Relaxed point defects in Hf7SiO16 (P1)

Each is one defect in a periodic cell, named by the atoms that it adds and removes. Nearby atoms may have rearranged, and its site needn't be the most stable one. Unless it was free, the lattice is the bulk crystal's, which may come from another functional.

One interstitial H atom (HHf28O64Si4, charge -1), loosely relaxed in r2SCAN:
97
Lattice="-6.8453 7.3323 0.0054 -0.9916 -0.922 -10.0242 -7.7716 -7.3639 0.0145" pbc="T T T"
Hf -7.881 6.366 -10.002
O -6.676 -4.372 -9.153
O -5.089 -1.984 -9.152
O -2.952 -0.616 -9.225
O -6.294 3.004 -9.165
O -8.863 -6.045 -9.091
O -12.313 -2.081 -9.125
O -10.211 -0.676 -9.145
O -8.422 1.297 -9.146
O -4.951 0.752 -8.822
O -8.812 -2.816 -8.731
O -12.256 0.602 -8.695
O -8.286 4.563 -8.661
O -10.988 -4.477 -8.569
O -10.478 2.794 -8.586
O -14.509 -0.856 -8.33
O -7.242 -0.82 -8.326
Hf -3.392 -2.399 -7.982
Hf -6.77 1.184 -7.866
Hf -7.197 -6.208 -7.796
Hf -10.684 -2.404 -7.831
Hf -10.176 0.93 -7.76
Hf -2.856 0.991 -7.761
Hf -6.752 -2.716 -7.727
Hf -6.262 4.606 -7.744
O -7.41 -4.464 -6.737
O -5.055 -3.026 -6.684
O -3.45 -0.728 -6.731
O -6.896 2.871 -6.731
O -8.998 -6.555 -6.564
O -12.341 -3.035 -6.595
O -10.695 -0.755 -6.616
O -8.551 0.883 -6.572
O -9.667 3.905 -6.207
O -10.094 -3.462 -6.113
O -13.37 0.194 -6.067
O -6.092 0.244 -6.13
O -7.254 5.254 -6.071
O -7.731 -2.063 -6.03
O -11.163 1.784 -6.007
O -3.808 1.803 -5.991
Si -4.32 -3.97 -5.374
Si -11.597 -3.986 -5.286
Hf -8 3.48 -5.16
Hf -8.256 -7.73 -5.074
Hf -8.407 -3.867 -5.077
Hf -7.837 -0.299 -5.087
Hf -4.439 -0.053 -5.052
Hf -11.705 -0.052 -4.961
O -5.776 -3.886 -4.381
O -5.26 3.402 -4.301
O -11.542 -1.886 -4.078
O -4.248 -1.849 -4.099
O -8.138 -5.617 -3.999
O -2.232 -0.245 -4.032
O -7.681 1.794 -4.018
O -9.974 3.155 -4.009
O -10.385 -4.23 -3.91
O -9.535 -0.177 -3.95
O -6.327 -0.467 -3.685
O -7.714 4.868 -3.653
O -8.186 -2.502 -3.557
O -13.606 -0.497 -3.624
O -4.289 1.108 -3.402
O -11.585 1.149 -3.333
Hf -6.06 -2.407 -2.955
Hf -5.607 4.9 -2.92
Hf -2.28 1.388 -2.789
Hf -10.048 -1.952 -2.668
Hf -2.737 -2.014 -2.742
Hf -9.576 1.548 -2.664
Hf -6.573 -5.92 -2.569
Hf -6.105 1.496 -2.622
O -6.627 -4.109 -1.751
O -11.796 -2.594 -1.677
O -4.456 -2.565 -1.713
O -6.221 3.257 -1.723
O -8.368 -6.31 -1.588
O -7.873 0.974 -1.643
O -8.982 3.571 -1.569
O -2.967 -0.374 -1.536
O -10.248 -0.392 -1.418
O -7.047 -1.667 -1.162
O -6.731 5.679 -1.201
O -9.441 -3.226 -1.128
O -3.227 1.918 -1.037
O -10.642 1.875 -0.917
O -12.723 0.474 -0.775
O -5.385 0.573 -0.814
Hf -7.7 -3.368 -0.172
Si -3.755 0.409 -0.158
Hf -7.475 4.036 -0.197
Hf -3.901 -3.632 -0.136
Si -11.091 0.36 -0.077
Hf -3.523 3.641 -0.098
H -9.058 5.212 -0.132
Hf -7.322 -0.036 -0.003

One interstitial H atom (HHf56O128Si8, charge +1), loosely relaxed in r2SCAN:
193
Lattice="-6.78 -6.4419 10.0387 7.8369 -6.4104 10.0188 -5.8537 8.2543 10.0296" pbc="T T T"
O -1.819 -2.503 3.91
O 0.565 -1.144 3.977
Hf -0.128 -2.942 4.915
O 2.524 -3.047 5.718
O -3.278 -1.002 5.885
O -1.241 0.656 6.006
O -2.091 -3.288 6.127
O 0.124 -1.612 6.453
O -3.275 2.011 6.656
Hf 2.226 -1.495 7.087
Hf -1.266 2.305 7.249
Hf -1.76 -1.097 7.305
O 1.675 -3.187 8.314
O -3.489 -1.688 8.317
O -0.02 -5.383 8.399
O -1.92 0.506 8.545
O -1.143 -2.323 8.865
O 1.222 -0.715 8.85
O -2.662 -4.54 9.011
O 4.65 -4.509 8.997
O -2.205 2.814 9.007
O -4.833 -5.879 9.222
O -4.368 1.478 9.223
Si -3.192 -6.041 9.894
Si 4.182 -5.988 9.909
Hf -2.968 -2.799 9.912
Hf 4.337 -2.767 9.902
Hf 0.577 -2.407 9.862
Si -2.725 1.311 9.891
Hf -2.509 4.549 9.913
Hf 0.982 0.909 10.03
O 5.893 -6.081 10.841
O -1.398 -6.122 10.866
O -6.878 -4.195 10.947
O 0.436 -4.193 10.925
O -4.733 -2.486 10.917
O 2.57 -2.471 10.907
O -3.006 -0.178 10.906
O -0.935 1.231 10.867
O -6.421 3.155 10.933
O -4.289 4.86 10.898
O -3.41 -4.763 11.245
O 3.9 -4.733 11.235
O -2.944 2.595 11.243
O -6.837 -0.928 11.325
O 0.466 -0.915 11.315
O -6.4 6.42 11.306
O -1.671 -2.602 11.455
O -5.679 -6.339 11.714
O 1.647 -6.326 11.702
O -5.209 1.014 11.718
Hf -5.215 -4.341 12.22
Hf 2.09 -4.323 12.214
Hf -1.399 -0.519 12.197
Hf -4.755 3.019 12.206
Hf -1.336 -4.496 12.291
Hf 5.975 -4.457 12.292
Hf -4.739 -0.878 12.342
Hf 2.564 -0.863 12.325
Hf -0.875 2.855 12.29
Hf -4.285 6.467 12.332
O -5.396 -2.625 13.316
O 1.907 -2.608 13.309
O -4.94 4.727 13.311
O -3.536 -8.515 13.439
O 3.778 -8.498 13.433
O -1.893 -6.209 13.373
O 5.421 -6.182 13.363
O -1.423 1.137 13.382
O -7.013 -4.643 13.484
O 0.298 -4.645 13.46
O -3.062 -1.156 13.45
O -6.543 2.704 13.467
O -1.294 -8.932 13.936
O -4.544 -5.282 13.932
O 2.765 -5.269 13.921
O -8.143 -1.601 13.933
O -0.823 -1.582 13.948
O -4.08 2.073 13.923
O 1.091 -7.573 14.007
O -5.745 -0.247 14.027
O 1.564 -0.226 14.006
O -2.289 -3.698 14.079
O 5.001 -3.671 14.063
O -1.836 3.653 14.075
Si -2.795 -9.46 14.771
Si 4.52 -9.448 14.766
Si -2.323 -2.127 14.759
Hf 0.393 -9.369 14.946
Hf -6.281 -5.835 14.949
Hf 1.026 -5.82 14.938
Hf -6.463 -2.062 14.924
Hf 0.876 -2.026 14.932
Hf -5.825 1.526 14.925
Hf -2.903 -5.58 15.037
Hf 4.406 -5.557 15.033
Hf -2.444 1.772 15.028
O 3.059 -9.469 15.747
O -3.781 -2.128 15.741
O 3.508 -2.114 15.734
O -2.756 -7.434 15.909
O -9.595 -0.1 15.922
O -0.716 -5.777 16.028
O -6.169 -3.778 16.04
O 1.121 -3.765 16.023
O -2.298 -0.061 15.99
O -7.55 1.547 16.042
O -0.234 1.569 16.027
O -5.707 3.567 16.029
O -1.568 -9.71 16.157
O -8.418 -2.381 16.153
O -1.124 -2.332 16.184
O -4.791 -5.985 16.385
O 2.517 -5.963 16.373
O -4.348 1.359 16.369
O 0.651 -8.038 16.481
O -6.194 -0.735 16.484
O 1.116 -0.688 16.476
O -2.746 -4.417 16.678
O -9.582 2.91 16.69
O -2.277 2.917 16.676
Hf 2.758 -7.917 17.116
Hf -4.18 -0.597 17.055
Hf 3.223 -0.568 17.109
Hf -1.232 -7.527 17.327
Hf -0.736 -4.13 17.268
Hf -8.085 -0.194 17.344
Hf -0.71 -0.147 17.292
Hf -7.578 3.204 17.282
Hf -0.267 3.23 17.265
Hf -4.562 -4.052 17.448
Hf 2.74 -4.027 17.435
Hf -4.098 3.308 17.43
O 2.195 -9.599 18.335
O -2.963 -8.109 18.343
O -4.591 -2.257 18.34
O 2.632 -2.247 18.32
O 0.499 -11.793 18.425
O -6.346 -4.459 18.443
O 0.952 -4.456 18.424
O -9.811 -0.783 18.353
O -2.588 -0.54 18.494
O -1.392 -5.922 18.563
O -8.239 1.404 18.58
O -0.896 1.428 18.565
O -0.616 -8.74 18.894
O 1.757 -7.136 18.88
O -7.457 -1.429 18.891
O -0.216 -1.391 18.886
O -5.111 0.194 18.866
O 2.193 0.208 18.861
O -1.68 -3.613 19.026
H -2.777 0.302 18.966
O -3.836 -4.958 19.246
O -3.333 2.324 19.231
Hf 1.107 -8.83 19.888
Si -2.197 -5.13 19.909
Hf -5.74 -1.503 19.89
Hf 1.547 -1.481 19.87
Hf -1.963 -1.931 20.009
Hf 1.973 1.834 20.041
Hf 1.512 -5.515 20.055
Hf -5.342 1.816 20.067
O -2.479 -6.611 20.922
O -0.415 -5.197 20.887
O -3.74 -1.561 20.941
O -9.326 0.721 20.934
O -1.997 0.732 20.919
O -5.883 -3.271 20.964
O -2.415 -3.819 21.255
O -5.85 -0.014 21.336
O -1.144 -9.019 21.479
O -7.991 -1.698 21.485
O -0.683 -1.7 21.495
O -4.672 -5.413 21.74
Hf -0.873 -6.948 22.216
Hf -4.236 -3.412 22.249
Hf -7.72 0.384 22.229
Hf -0.406 0.411 22.237
Hf -0.334 -3.59 22.333
Hf -3.756 0.043 22.376
O -4.415 -1.7 23.346
O -0.892 -5.291 23.407
O -2.543 -7.584 23.465
O -6.018 -3.736 23.494
O -3.544 -4.356 23.949
O -1.303 -2.774 24.103
Si -1.809 -8.535 24.793
Hf -5.276 -4.907 24.962
Hf -1.91 -4.653 25.069
O -5.182 -2.86 26.053
O -3.795 -5.06 26.403
Hf -3.568 -3.112 27.461

N in place of one O atom (Hf28NO63Si4, charge -1), loosely relaxed in r2SCAN:
96
Lattice="-6.8453 7.3323 0.0054 -0.9916 -0.922 -10.0242 -7.7716 -7.3639 0.0145" pbc="T T T"
Hf -8.258 -0.953 -9.965
O -12.224 -1.951 -9.262
O -6.761 -4.301 -9.193
O -2.946 -0.595 -9.194
O -6.239 3.081 -9.164
O -8.867 -6.056 -9.116
O -4.966 -2.022 -9.112
O -8.291 1.283 -9.127
O -10.009 -0.628 -8.972
O -4.91 0.791 -8.801
O -8.789 -2.793 -8.695
O -10.236 2.954 -8.703
O -8.321 4.66 -8.711
O -10.931 -4.42 -8.642
O -14.407 -0.813 -8.408
O -12.102 1.16 -8.379
O -7.113 -0.837 -8.297
Hf -10.649 -2.303 -7.864
Hf -7.164 -6.156 -7.818
Hf -3.361 -2.353 -7.825
Hf -6.705 1.173 -7.811
Hf -6.7 -2.736 -7.726
Hf -10.144 1.021 -7.744
Hf -2.865 1.058 -7.745
Hf -6.275 4.653 -7.739
O -6.907 2.908 -6.756
O -7.373 -4.458 -6.731
O -12.359 -2.978 -6.664
O -3.42 -0.673 -6.674
O -9.009 -6.495 -6.57
O -5.024 -3.056 -6.619
O -10.701 -0.708 -6.62
O -8.488 0.883 -6.544
O -10.113 -3.404 -6.121
O -13.39 0.211 -6.083
O -6.046 0.24 -6.088
O -9.633 3.917 -6.082
O -7.284 5.276 -6.078
O -7.698 -2.081 -6.027
O -3.831 1.875 -5.984
O -11.066 1.798 -5.862
Si -11.65 -3.874 -5.278
Si -4.289 -3.95 -5.227
Hf -8.284 -7.694 -5.103
Hf -8.429 -3.882 -5.143
Hf -7.809 -0.318 -5.086
Hf -7.94 3.435 -5.103
Hf -11.72 -0.073 -5.011
Hf -4.421 -0.061 -4.991
O -5.791 -4.015 -4.264
O -5.377 3.398 -4.342
O -11.612 -2.024 -4.243
O -4.288 -1.965 -4.173
O -8.188 -5.633 -4.051
O -9.553 -0.308 -4.019
O -2.267 -0.272 -4.029
O -7.682 1.717 -3.995
O -10.409 -4.207 -3.887
O -9.932 3.136 -3.845
O -13.641 -0.516 -3.66
O -6.305 -0.499 -3.651
O -8.173 -2.59 -3.583
O -7.737 4.814 -3.608
O -4.288 1.11 -3.363
O -11.593 1.037 -3.337
Hf -6.083 -2.446 -2.888
Hf -5.675 4.903 -2.918
Hf -10.067 -2.16 -2.843
Hf -2.278 1.371 -2.789
Hf -6.592 -5.847 -2.689
Hf -2.778 -2.078 -2.721
Hf -9.611 1.367 -2.679
Hf -6.115 1.45 -2.574
O -6.703 -4.133 -1.713
O -11.821 -2.654 -1.74
O -4.492 -2.662 -1.697
O -6.233 3.227 -1.698
O -8.364 -6.318 -1.646
O -10.209 -0.577 -1.607
O -7.87 0.967 -1.597
O -2.917 -0.453 -1.478
O -9.464 -3.304 -1.21
O -7.097 -1.664 -1.156
O -8.988 3.973 -1.241
O -6.729 5.673 -1.176
O -12.784 0.351 -0.955
O -3.201 1.868 -1.024
N -10.583 1.726 -0.86
O -5.33 0.528 -0.784
Si -11.19 0.152 -0.489
Hf -7.756 -3.345 -0.137
Si -3.691 0.371 -0.123
Hf -10.773 3.524 -0.053
Hf -3.497 3.62 -0.143
Hf -7.351 4.011 -0.093
Hf -0.054 -0.005 -0.01

N in place of one O atom (Hf28NO63Si4, charge +1), loosely relaxed in r2SCAN:
96
Lattice="-6.8453 7.3323 0.0054 -0.9916 -0.922 -10.0242 -7.7716 -7.3639 0.0145" pbc="T T T"
Hf -8.258 -0.968 -9.948
N -12.023 0.8 -9.911
O -4.961 -2.202 -9.202
O -12.26 -2.085 -9.227
O -2.993 -0.649 -9.249
O -6.264 3.038 -9.189
O -8.91 -6.08 -9.144
O -6.772 -4.349 -9.125
O -8.29 1.26 -9.106
O -9.985 -0.657 -8.919
O -4.905 0.744 -8.832
O -8.791 -2.818 -8.693
O -10.236 2.935 -8.707
O -8.315 4.632 -8.75
O -10.956 -4.45 -8.629
O -14.369 -0.823 -8.514
O -12.067 0.987 -8.438
O -7.079 -0.865 -8.311
Hf -7.257 -6.17 -7.83
Hf -3.35 -2.375 -7.843
Hf -10.638 -2.321 -7.816
Hf -2.888 1.023 -7.789
Hf -6.67 1.156 -7.824
Hf -6.25 4.631 -7.778
Hf -6.734 -2.761 -7.693
Hf -10.047 1.005 -7.726
O -6.846 2.889 -6.764
O -7.424 -4.481 -6.708
O -12.344 -2.985 -6.656
O -3.438 -0.695 -6.712
O -9.003 -6.572 -6.639
O -5.03 -3.049 -6.63
O -10.679 -0.693 -6.567
O -8.451 0.895 -6.521
O -10.119 -3.428 -6.121
O -13.381 0.212 -6.127
O -6.034 0.216 -6.093
O -9.616 3.918 -6.116
O -7.28 5.271 -6.144
O -7.726 -2.081 -6.032
O -3.817 1.828 -6.006
O -11.08 1.837 -5.902
Si -11.636 -3.956 -5.328
Si -4.295 -3.902 -5.248
Hf -7.908 3.453 -5.158
Hf -8.276 -7.724 -5.127
Hf -8.449 -3.851 -5.096
Hf -7.761 -0.341 -5.087
Hf -4.399 -0.092 -5.004
Hf -11.722 0.017 -5
O -5.301 3.468 -4.362
O -5.815 -4.001 -4.28
O -4.268 -2.01 -4.21
O -8.213 -5.63 -4.08
O -11.57 -1.829 -4.089
O -2.273 -0.281 -4.072
O -9.492 -0.206 -3.977
O -7.664 1.744 -3.973
O -10.413 -4.168 -3.895
O -9.895 3.16 -3.886
O -13.635 -0.461 -3.692
O -7.696 4.838 -3.666
O -8.193 -2.505 -3.572
O -6.277 -0.5 -3.648
O -4.284 1.124 -3.401
O -11.527 1.163 -3.254
Hf -6.102 -2.449 -2.903
Hf -5.619 4.947 -2.937
Hf -2.732 -2.102 -2.782
Hf -10.064 -2.007 -2.755
Hf -9.467 1.424 -2.798
Hf -2.281 1.383 -2.839
Hf -6.614 -5.846 -2.717
Hf -6.07 1.439 -2.544
O -8.38 -6.3 -1.669
O -6.698 -4.132 -1.714
O -4.471 -2.666 -1.74
O -11.808 -2.527 -1.671
O -6.162 3.238 -1.716
O -7.877 1.027 -1.559
O -2.915 -0.487 -1.526
O -10.22 -0.296 -1.512
O -9.036 3.78 -1.306
O -9.477 -3.218 -1.18
O -6.839 5.642 -1.238
O -7.079 -1.666 -1.148
O -12.822 0.241 -1.069
O -3.192 1.872 -1.06
O -5.314 0.505 -0.799
Si -11.345 0.055 -0.354
Si -3.661 0.36 -0.181
Hf -7.771 -3.352 -0.146
Hf -0.093 -0.036 -0.064
Hf -3.5 3.622 -0.149
Hf -7.343 3.97 -0.137
Hf -3.955 -3.532 -0.02

N in place of one O atom (Hf28NO63Si4, charge +3), loosely relaxed in r2SCAN:
96
Lattice="-6.8453 7.3323 0.0054 -0.9916 -0.922 -10.0242 -7.7716 -7.3639 0.0145" pbc="T T T"
Hf -4.996 -4.332 -9.946
Si -12.749 -0.625 -9.667
O -10.193 -0.609 -9.444
O -3.109 -0.632 -9.297
O -8.937 -6.103 -9.122
O -6.843 -4.398 -9.077
O -5.035 -2.505 -9.095
O -12.32 -2.186 -9.095
O -8.332 1.247 -9.107
O -6.304 3.05 -9.15
O -4.907 0.865 -8.897
O -12.296 0.822 -8.844
O -8.811 -2.694 -8.691
O -8.373 4.685 -8.713
O -10.917 -4.432 -8.63
O -14.207 -0.837 -8.603
O -10.303 2.849 -8.612
O -7.024 -0.852 -8.35
Hf -7.303 -6.111 -7.761
Hf -10.669 -2.446 -7.807
Hf -3.414 -2.406 -7.801
Hf -6.698 1.156 -7.83
Hf -6.747 -2.75 -7.672
Hf -10.11 1.02 -7.698
Hf -2.927 1.04 -7.742
Hf -6.283 4.561 -7.702
O -10.776 -0.698 -6.783
O -9.004 -6.645 -6.656
O -7.448 -4.463 -6.67
O -3.497 -0.692 -6.741
O -6.931 2.866 -6.725
O -12.378 -3.063 -6.591
O -8.506 0.811 -6.585
O -5.074 -3.062 -6.542
O -10.116 -3.418 -6.088
O -13.364 0.209 -6.136
O -6.04 0.254 -6.099
O -9.656 3.917 -6.085
O -7.289 5.275 -6.104
O -7.722 -2.065 -6.015
O -3.775 1.849 -5.95
O -11.083 1.802 -5.936
Si -11.642 -3.896 -5.225
Si -4.31 -3.929 -5.206
Hf -8.251 -7.716 -5.091
Hf -8.438 -3.821 -5.06
Hf -7.749 -0.327 -5.077
Hf -7.967 3.485 -5.111
Hf -11.708 -0.051 -4.995
Hf -4.405 -0.1 -4.998
O -5.8 -4.063 -4.21
O -11.596 -1.997 -4.25
O -4.278 -2.008 -4.157
O -5.34 3.349 -4.229
O -8.202 -5.635 -4.102
O -9.554 -0.256 -4.068
O -2.263 -0.301 -4.092
O -7.697 1.731 -4.03
O -9.914 3.131 -3.861
O -10.368 -4.121 -3.831
O -13.574 -0.454 -3.675
O -6.258 -0.46 -3.648
O -7.708 4.845 -3.603
O -8.158 -2.482 -3.545
O -4.233 1.11 -3.406
O -11.506 1.06 -3.249
Hf -6.084 -2.417 -2.888
Hf -2.241 1.385 -2.893
Hf -5.647 4.965 -2.901
Hf -10.068 -2.069 -2.807
Hf -9.45 1.372 -2.779
Hf -6.562 -5.793 -2.714
Hf -2.75 -2.066 -2.729
Hf -6.032 1.595 -2.688
O -8.367 -6.302 -1.706
O -6.718 -4.098 -1.689
O -4.472 -2.652 -1.695
O -11.8 -2.414 -1.689
O -6.145 3.301 -1.66
O -9.876 -0.377 -1.557
O -7.752 1.099 -1.631
O -2.919 -0.391 -1.536
O -9.47 -3.127 -1.158
O -9.055 3.876 -1.192
O -6.768 5.708 -1.188
O -6.989 -1.659 -1.116
O -3.139 2.049 -1.139
O -12.805 0.573 -0.889
O -5.244 0.605 -0.825
N -10.169 0.536 -0.574
Si -3.6 0.639 -0.299
Hf -11.288 -3.604 -0.123
Hf -7.787 -3.322 -0.119
Hf -0.167 0.026 -0.073
Hf -7.332 3.995 -0.102
Hf -7.129 0.006 -0.03

N in place of one O atom (Hf28NO63Si4, atomic moments summing to 0.7 μB), loosely relaxed in r2SCAN:
96
Lattice="-6.8453 7.3323 0.0054 -0.9916 -0.922 -10.0242 -7.7716 -7.3639 0.0145" pbc="T T T"
Hf -15.594 -0.943 -9.98
Hf -8.333 -0.946 -10.007
O -6.773 -4.232 -9.187
O -12.281 -2.125 -9.236
O -10.334 -0.62 -9.235
O -2.902 -0.601 -9.177
O -8.832 -6.056 -9.111
O -4.971 -2.019 -9.128
O -8.397 1.262 -9.126
O -6.273 3.001 -9.145
O -4.925 0.746 -8.8
O -8.864 -2.729 -8.73
O -10.293 2.976 -8.665
O -8.306 4.644 -8.7
O -10.924 -4.464 -8.627
O -12.13 1.152 -8.489
O -14.388 -0.828 -8.342
O -7.188 -0.837 -8.343
Hf -7.168 -6.158 -7.807
Hf -10.704 -2.372 -7.849
Hf -3.351 -2.334 -7.831
Hf -6.741 1.158 -7.833
Hf -6.714 -2.706 -7.711
Hf -10.19 1.045 -7.739
Hf -2.852 1.031 -7.739
Hf -6.281 4.616 -7.727
O -7.382 -4.447 -6.745
O -10.733 -0.706 -6.699
O -3.405 -0.68 -6.659
O -6.937 2.88 -6.743
O -8.999 -6.487 -6.551
O -12.371 -3.028 -6.636
O -5.032 -3.03 -6.624
O -8.515 0.836 -6.58
O -10.124 -3.428 -6.114
O -13.372 0.234 -6.073
O -6.047 0.211 -6.128
O -9.631 3.937 -6.087
O -7.721 -2.093 -6.031
O -3.832 1.844 -5.967
O -7.25 5.271 -6.044
O -11.059 1.813 -5.9
Si -11.646 -3.917 -5.254
Si -4.288 -3.917 -5.239
Hf -8.264 -7.683 -5.085
Hf -8.434 -3.906 -5.132
Hf -7.79 -0.331 -5.117
Hf -7.943 3.465 -5.094
Hf -11.713 -0.093 -5.011
Hf -4.42 -0.058 -4.997
O -5.774 -4.016 -4.267
O -5.367 3.362 -4.303
O -11.607 -2.027 -4.234
O -4.283 -1.976 -4.185
O -9.558 -0.333 -4.072
O -8.163 -5.636 -4.018
O -2.25 -0.273 -4.014
O -7.691 1.705 -4.03
O -10.401 -4.227 -3.882
O -9.912 3.14 -3.86
O -6.303 -0.491 -3.664
O -8.171 -2.599 -3.582
O -13.608 -0.508 -3.647
O -7.726 4.82 -3.572
O -4.274 1.094 -3.354
O -11.559 1.042 -3.342
Hf -6.091 -2.442 -2.908
Hf -5.656 4.909 -2.91
Hf -10.063 -2.166 -2.819
Hf -9.557 1.336 -2.821
Hf -2.259 1.364 -2.761
Hf -2.774 -2.05 -2.723
Hf -6.553 -5.859 -2.647
Hf -6.098 1.472 -2.597
O -6.676 -4.122 -1.699
O -11.804 -2.669 -1.738
O -4.5 -2.631 -1.7
O -6.24 3.234 -1.693
O -8.314 -6.338 -1.621
O -10.15 -0.575 -1.586
O -7.904 1.023 -1.623
O -2.924 -0.433 -1.474
O -9.457 -3.323 -1.202
O -7.114 -1.649 -1.172
O -9 4.049 -1.187
O -6.637 5.693 -1.139
N -10.564 1.792 -0.952
O -3.209 1.875 -1.014
O -12.608 0.468 -0.834
O -5.375 0.539 -0.798
Si -10.958 0.144 -0.31
Hf -7.761 -3.337 -0.136
Si -3.722 0.384 -0.129
Hf -3.505 3.627 -0.125
Hf -7.328 4.018 -0.098
Hf -3.955 -3.671 -0.028

N in place of one O atom (Hf28NO63Si4, charge +2, atomic moments summing to 0.8 μB), loosely relaxed in r2SCAN:
96
Lattice="-6.8453 7.3323 0.0054 -0.9916 -0.922 -10.0242 -7.7716 -7.3639 0.0145" pbc="T T T"
Hf -8.177 -0.908 -9.967
Hf -4.956 -4.406 -9.935
Si -12.727 -0.606 -9.726
O -3.15 -0.639 -9.31
O -6.276 3.114 -9.177
O -8.951 -6.132 -9.124
O -6.824 -4.461 -9.101
O -5.019 -2.586 -9.078
O -12.242 -2.137 -9.15
O -8.236 1.258 -9.139
O -9.924 -0.667 -8.925
O -12.263 0.806 -8.874
O -4.886 0.924 -8.893
O -8.726 -2.811 -8.651
O -8.38 4.706 -8.711
O -10.867 -4.399 -8.64
O -14.185 -0.849 -8.619
O -10.246 2.803 -8.617
O -6.953 -0.87 -8.342
Hf -7.3 -6.137 -7.776
Hf -10.59 -2.35 -7.813
Hf -3.416 -2.423 -7.787
Hf -6.669 1.151 -7.823
Hf -6.728 -2.785 -7.701
Hf -10.071 0.939 -7.694
Hf -2.933 1.06 -7.744
Hf -6.249 4.584 -7.711
O -9.011 -6.645 -6.664
O -7.413 -4.493 -6.67
O -3.503 -0.688 -6.744
O -6.907 2.877 -6.748
O -12.352 -3.034 -6.623
O -10.802 -0.704 -6.635
O -8.467 0.813 -6.573
O -5.062 -3.067 -6.526
O -10.091 -3.389 -6.079
O -13.397 0.192 -6.144
O -6.031 0.257 -6.08
O -9.647 3.898 -6.079
O -7.288 5.273 -6.12
O -7.697 -2.072 -6.037
O -3.77 1.877 -5.966
O -11.119 1.794 -5.899
Si -11.641 -3.859 -5.251
Si -4.323 -3.96 -5.208
Hf -8.273 -7.728 -5.095
Hf -8.411 -3.818 -5.077
Hf -7.748 -0.348 -5.072
Hf -7.945 3.473 -5.123
Hf -4.404 -0.093 -4.984
Hf -11.752 -0.04 -4.987
O -5.356 3.38 -4.278
O -5.818 -4.039 -4.204
O -11.624 -2.001 -4.248
O -8.215 -5.633 -4.11
O -4.286 -1.974 -4.118
O -9.567 -0.256 -4.097
O -2.284 -0.28 -4.102
O -7.69 1.736 -4.023
O -9.931 3.138 -3.856
O -10.368 -4.104 -3.834
O -13.609 -0.462 -3.672
O -8.158 -2.459 -3.568
O -6.268 -0.462 -3.632
O -7.731 4.861 -3.629
O -4.259 1.14 -3.408
O -11.544 1.072 -3.26
Hf -6.088 -2.411 -2.853
Hf -2.261 1.405 -2.907
Hf -5.661 4.95 -2.911
Hf -10.081 -2.082 -2.849
Hf -9.485 1.369 -2.809
Hf -6.595 -5.796 -2.712
Hf -2.762 -2.068 -2.718
Hf -6.068 1.552 -2.64
O -8.409 -6.307 -1.712
O -6.752 -4.097 -1.706
O -4.472 -2.699 -1.676
O -11.813 -2.43 -1.706
O -6.193 3.297 -1.688
O -9.955 -0.397 -1.599
O -2.951 -0.378 -1.551
O -7.798 1.045 -1.611
O -9.462 -3.104 -1.179
O -9.041 3.884 -1.194
O -6.784 5.709 -1.193
O -7.001 -1.655 -1.085
O -3.14 2.078 -1.145
O -12.894 0.59 -0.879
N -10.424 0.65 -0.915
O -5.245 0.623 -0.806
Si -3.603 0.669 -0.315
Hf -11.254 -3.564 -0.116
Hf -7.793 -3.336 -0.111
Hf -0.186 0.022 -0.072
Hf -7.327 4.001 -0.084

Bi in place of one Hf atom (BiHf27O64Si4, charge +1), loosely relaxed in r2SCAN:
96
Lattice="-6.8453 7.3323 0.0054 -0.9916 -0.922 -10.0242 -7.7716 -7.3639 0.0145" pbc="T T T"
Hf -8.77 -8.242 -9.997
O -10.222 -0.609 -9.165
O -2.922 -0.624 -9.19
O -8.858 -6.063 -9.123
O -6.746 -4.33 -9.125
O -12.295 -2.029 -9.133
O -5.01 -2.015 -9.145
O -8.395 1.325 -9.106
O -6.235 3.02 -9.15
O -12.256 0.731 -8.795
O -4.922 0.748 -8.812
O -8.822 -2.766 -8.733
O -8.355 4.581 -8.723
O -10.942 -4.458 -8.615
O -10.551 2.887 -8.584
O -14.511 -0.853 -8.313
O -7.208 -0.806 -8.346
Hf -3.414 -2.365 -7.85
Hf -7.208 -6.171 -7.815
Hf -10.68 -2.364 -7.846
Hf -2.857 1.012 -7.771
Hf -6.698 1.157 -7.796
Hf -6.741 -2.711 -7.709
Hf -10.2 1.012 -7.721
Hf -6.24 4.64 -7.697
O -7.377 -4.46 -6.723
O -10.727 -0.711 -6.658
O -3.406 -0.706 -6.685
O -6.915 2.885 -6.744
O -8.996 -6.498 -6.582
O -12.342 -3.025 -6.611
O -5.063 -2.987 -6.6
O -8.532 0.85 -6.592
O -10.107 -3.453 -6.126
O -13.371 0.205 -6.116
O -6.062 0.209 -6.117
O -9.66 3.902 -6.121
O -7.749 -2.077 -6.045
O -11.14 1.807 -5.963
O -3.822 1.804 -6.003
O -7.254 5.258 -6.028
Si -11.598 -3.983 -5.295
Si -4.315 -3.941 -5.274
Hf -8.263 -7.669 -5.11
Hf -8.428 -3.882 -5.098
Hf -7.818 -0.332 -5.105
Hf -7.97 3.457 -5.11
Hf -11.733 -0.075 -4.997
Hf -4.409 -0.082 -5.025
O -5.778 -3.983 -4.291
O -5.29 3.371 -4.338
O -4.268 -1.938 -4.152
O -11.564 -1.939 -4.145
O -8.154 -5.634 -4.023
O -9.541 -0.279 -4.004
O -2.231 -0.28 -4.029
O -7.69 1.711 -4.029
O -10.393 -4.235 -3.909
O -9.929 3.127 -3.898
O -13.608 -0.495 -3.67
O -6.312 -0.494 -3.674
O -8.173 -2.549 -3.566
O -7.705 4.78 -3.56
O -11.567 1.074 -3.352
O -4.258 1.076 -3.386
Hf -5.568 4.918 -3.01
Hf -6.07 -2.442 -2.922
Hf -2.75 -2.014 -2.752
Hf -9.569 1.373 -2.762
Hf -2.254 1.376 -2.79
Hf -10.051 -2.025 -2.717
Hf -6.541 -5.872 -2.616
Hf -6.083 1.4 -2.633
O -6.111 3.219 -1.78
O -6.62 -4.114 -1.689
O -11.791 -2.616 -1.714
O -4.459 -2.627 -1.715
O -8.331 -6.302 -1.622
O -7.866 1.059 -1.604
O -10.204 -0.439 -1.461
O -2.907 -0.433 -1.487
O -9.44 -3.277 -1.179
O -7.082 -1.658 -1.172
O -9.011 4.036 -1.173
O -6.62 5.727 -1.205
O -10.512 1.862 -1.002
O -3.194 1.877 -1.029
O -12.672 0.528 -0.799
O -5.361 0.539 -0.816
Bi -7.207 4 -0.188
Hf -4.005 -3.742 -0.095
Hf -7.734 -3.346 -0.146
Si -11.026 0.369 -0.123
Si -3.719 0.378 -0.144
Hf -3.465 3.627 -0.148
Hf -7.327 -0.042 0.002
